Relaxed surfaces of SnGeTi2Ru4 (P4/mmm)

Miller indices refer to the conventional cell with roughly a = 4.3 Å, c = 6.1 Å. A slab's termination, or an adsorbate's site, needn't be the most stable one. Unless it was free, the lattice is the bulk crystal's, which may come from another functional.

A (100) slab (3 Ge, 12 Ru, 3 Sn and 6 Ti atoms), relaxed in r2SCAN with the first 8 atoms held:
24
Lattice="4.3432 0 0 0 6.1623 0 0 0 25.5579" pbc="T T F"
Ti 2.172 0 11.693
Ru 0 1.591 11.693
Ge 2.172 3.081 11.693
Ru 0 4.571 11.693
Sn 0 0 13.865
Ru 2.172 1.591 13.865
Ti 0 3.081 13.865
Ru 2.172 4.571 13.865
Ge 2.172 3.081 7.282
Ti 2.172 0 7.393
Ru 0 1.649 7.432
Ru 0 4.513 7.432
Sn 0 0 9.509
Ru 2.172 1.581 9.516
Ti 0 3.081 9.494
Ru 2.172 4.581 9.516
Ru 0 1.584 16.05
Ge 2.172 3.081 16.008
Ru 0 4.578 16.05
Ti 2.172 0 16.08
Ru 2.172 1.551 18.037
Ru 2.172 4.611 18.037
Ti 0 3.081 18.099
Sn 0 0 18.495

A (112) slab (5 Ge, 20 Ru, 5 Sn and 10 Ti atoms), relaxed in r2SCAN:
40
Lattice="6.1422 0 0 0 8.7006 0 0 0 23.472" pbc="T T F"
Sn 0 4.384 7.044
Ge 0 8.691 7.384
Ti 3.071 0.008 7.453
Ru 1.439 2.122 7.487
Ru 4.703 2.122 7.487
Ti 3.071 4.394 7.477
Ru 1.52 6.593 7.54
Ru 4.622 6.593 7.54
Ti 0 2.215 9.531
Ti 0 6.532 9.531
Ru 1.557 8.684 9.548
Ru 4.585 8.684 9.548
Sn 3.071 2.205 9.568
Ru 1.523 4.406 9.554
Ru 4.619 4.406 9.554
Ge 3.071 6.544 9.57
Sn 0 0.028 11.736
Ti 3.071 0.028 11.736
Ge 0 4.379 11.736
Ti 3.071 4.379 11.736
Ru 1.536 6.498 11.691
Ru 4.606 6.498 11.691
Ru 1.536 2.259 11.781
Ru 4.606 2.259 11.781
Ru 1.557 0.073 13.924
Ru 4.585 0.073 13.924
Ti 0 2.225 13.942
Ge 3.071 2.213 13.902
Ru 1.523 4.351 13.918
Ru 4.619 4.351 13.918
Ti 0 6.543 13.941
Sn 3.071 6.553 13.904
Ru 1.52 2.164 15.933
Ru 4.622 2.164 15.933
Ti 3.071 0.049 16.02
Ti 3.071 4.364 15.995
Ru 1.439 6.636 15.985
Ru 4.703 6.636 15.985
Ge 0 0.066 16.088
Sn 0 4.373 16.428

A (111) slab (8 Ge, 32 Ru, 8 Sn and 16 Ti atoms), relaxed in r2SCAN:
64
Lattice="6.1422 0 0 0 13.7703 0 0 0 25.6946" pbc="T T F"
Ti 0 2.58 7.524
Ge 3.071 2.619 7.541
Ru 1.528 0.791 8.197
Ru 4.614 0.791 8.197
Ru 1.589 7.722 8.335
Ru 4.553 7.722 8.335
Sn 0 5.589 8.444
Sn 3.071 12.318 8.36
Ti 3.071 5.754 8.775
Ti 0 12.362 8.809
Ru 1.498 3.508 9.351
Ru 4.644 3.508 9.351
Ru 1.632 10.301 9.454
Ru 4.51 10.301 9.454
Ge 0 1.421 10.132
Ti 3.071 1.389 10.113
Ti 0 8.286 10.111
Ge 3.071 8.291 10.258
Ru 1.515 6.233 10.81
Ru 4.627 6.233 10.81
Ru 1.543 13.128 10.756
Ru 4.599 13.128 10.756
Sn 0 10.995 11.441
Ti 3.071 11.05 11.386
Sn 3.071 4.141 11.468
Ti 0 4.188 11.453
Ru 1.534 2.039 12.138
Ru 4.608 2.039 12.138
Ru 1.531 8.906 12.2
Ru 4.611 8.906 12.2
Ti 0 0.01 12.812
Ge 3.071 0.004 12.82
Ge 0 6.917 12.875
Ti 3.071 6.911 12.882
Ru 1.54 11.785 13.495
Ru 4.602 11.785 13.495
Ru 1.537 4.882 13.556
Ru 4.605 4.882 13.556
Ti 3.071 2.733 14.241
Sn 0 2.78 14.226
Ti 0 9.641 14.309
Sn 3.071 9.696 14.253
Ru 1.556 0.688 14.885
Ru 4.586 0.688 14.885
Ru 1.528 7.563 14.939
Ru 4.614 7.563 14.939
Ge 0 12.401 15.437
Ti 0 5.532 15.582
Ge 3.071 5.5 15.563
Ti 3.071 12.405 15.584
Ru 1.439 10.39 16.241
Ru 4.703 10.39 16.241
Ru 1.573 3.413 16.343
Ru 4.569 3.413 16.343
Ti 0 1.167 16.92
Ti 3.071 8.329 16.886
Sn 3.071 1.332 17.251
Sn 0 8.373 17.334
Ru 1.482 12.969 17.36
Ru 4.66 12.969 17.36
Ru 1.543 6.13 17.497
Ru 4.599 6.13 17.497
Ge 0 4.302 18.154
Ti 3.071 4.341 18.171

A (113) slab (12 Ge, 48 Ru, 12 Sn and 24 Ti atoms), relaxed in r2SCAN:
96
Lattice="6.1422 0 0 0 22.1682 0 0 0 24.9443" pbc="T T F"
Sn 0 0.064 7.223
Ti 3.071 0.257 7.548
Ru 1.534 2.172 7.943
Ru 4.608 2.172 7.943
Ru 1.539 13.266 8.083
Ru 4.603 13.266 8.083
Ge 0 4.283 8.165
Ti 3.071 4.318 8.24
Ge 3.071 15.283 8.203
Ti 0 15.218 8.314
Ru 1.448 6.339 8.698
Ru 4.694 6.339 8.698
Sn 0 8.64 8.718
Ru 1.617 17.316 8.725
Ru 4.525 17.316 8.725
Sn 3.071 19.56 8.779
Ti 0 19.541 9.083
Ti 3.071 8.605 9.173
Ru 1.542 21.734 9.477
Ru 4.6 21.734 9.477
Ru 1.521 10.703 9.593
Ru 4.621 10.703 9.593
Ti 0 1.694 9.893
Ti 3.071 12.77 9.927
Ge 3.071 1.718 9.958
Ge 0 12.761 10.011
Ru 1.558 3.823 10.283
Ru 4.585 3.823 10.283
Ru 1.518 14.88 10.373
Ru 4.625 14.88 10.373
Ti 0 6.02 10.722
Sn 3.071 6.015 10.749
Ti 3.071 17.051 10.74
Sn 0 17.069 10.79
Ru 1.516 8.173 11.187
Ru 4.626 8.173 11.187
Ru 1.539 19.259 11.18
Ru 4.603 19.259 11.18
Ti 0 10.218 11.587
Ge 3.071 10.263 11.599
Ge 0 21.34 11.634
Ti 3.071 21.3 11.595
Ru 1.535 1.245 11.981
Ru 4.607 1.245 11.981
Ru 1.539 12.336 12.058
Ru 4.603 12.336 12.058
Sn 0 3.43 12.428
Ti 3.071 3.446 12.454
Ti 0 14.49 12.491
Sn 3.071 14.506 12.517
Ru 1.532 5.6 12.886
Ru 4.61 5.6 12.886
Ru 1.536 16.691 12.963
Ru 4.606 16.691 12.963
Ge 0 7.673 13.345
Ti 0 18.804 13.349
Ge 3.071 18.764 13.31
Ti 3.071 7.718 13.357
Ru 1.555 9.763 13.757
Ru 4.588 9.763 13.757
Ru 1.532 20.845 13.765
Ru 4.61 20.845 13.765
Ti 0 0.885 14.204
Sn 3.071 0.867 14.154
Sn 0 11.921 14.196
Ti 3.071 11.917 14.222
Ru 1.553 3.056 14.571
Ru 4.589 3.056 14.571
Ru 1.513 14.113 14.661
Ru 4.629 14.113 14.661
Ge 3.071 5.175 14.933
Ti 0 5.166 15.017
Ge 0 16.218 14.986
Ti 3.071 16.242 15.052
Ru 1.55 7.233 15.351
Ru 4.592 7.233 15.351
Ru 1.529 18.37 15.467
Ru 4.613 18.37 15.467
Ti 0 9.331 15.772
Ti 3.071 20.563 15.861
Ru 1.454 0.62 16.22
Ru 4.688 0.62 16.22
Sn 3.071 9.296 16.226
Ru 1.623 11.597 16.246
Ru 4.519 11.597 16.246
Sn 0 20.544 16.166
Ti 3.071 2.718 16.63
Ge 0 2.653 16.742
Ti 0 13.618 16.704
Ge 3.071 13.653 16.78
Ru 1.532 4.67 16.861
Ru 4.61 4.67 16.861
Ru 1.537 15.764 17.001
Ru 4.605 15.764 17.001
Ti 0 17.679 17.396
Sn 3.071 17.872 17.722
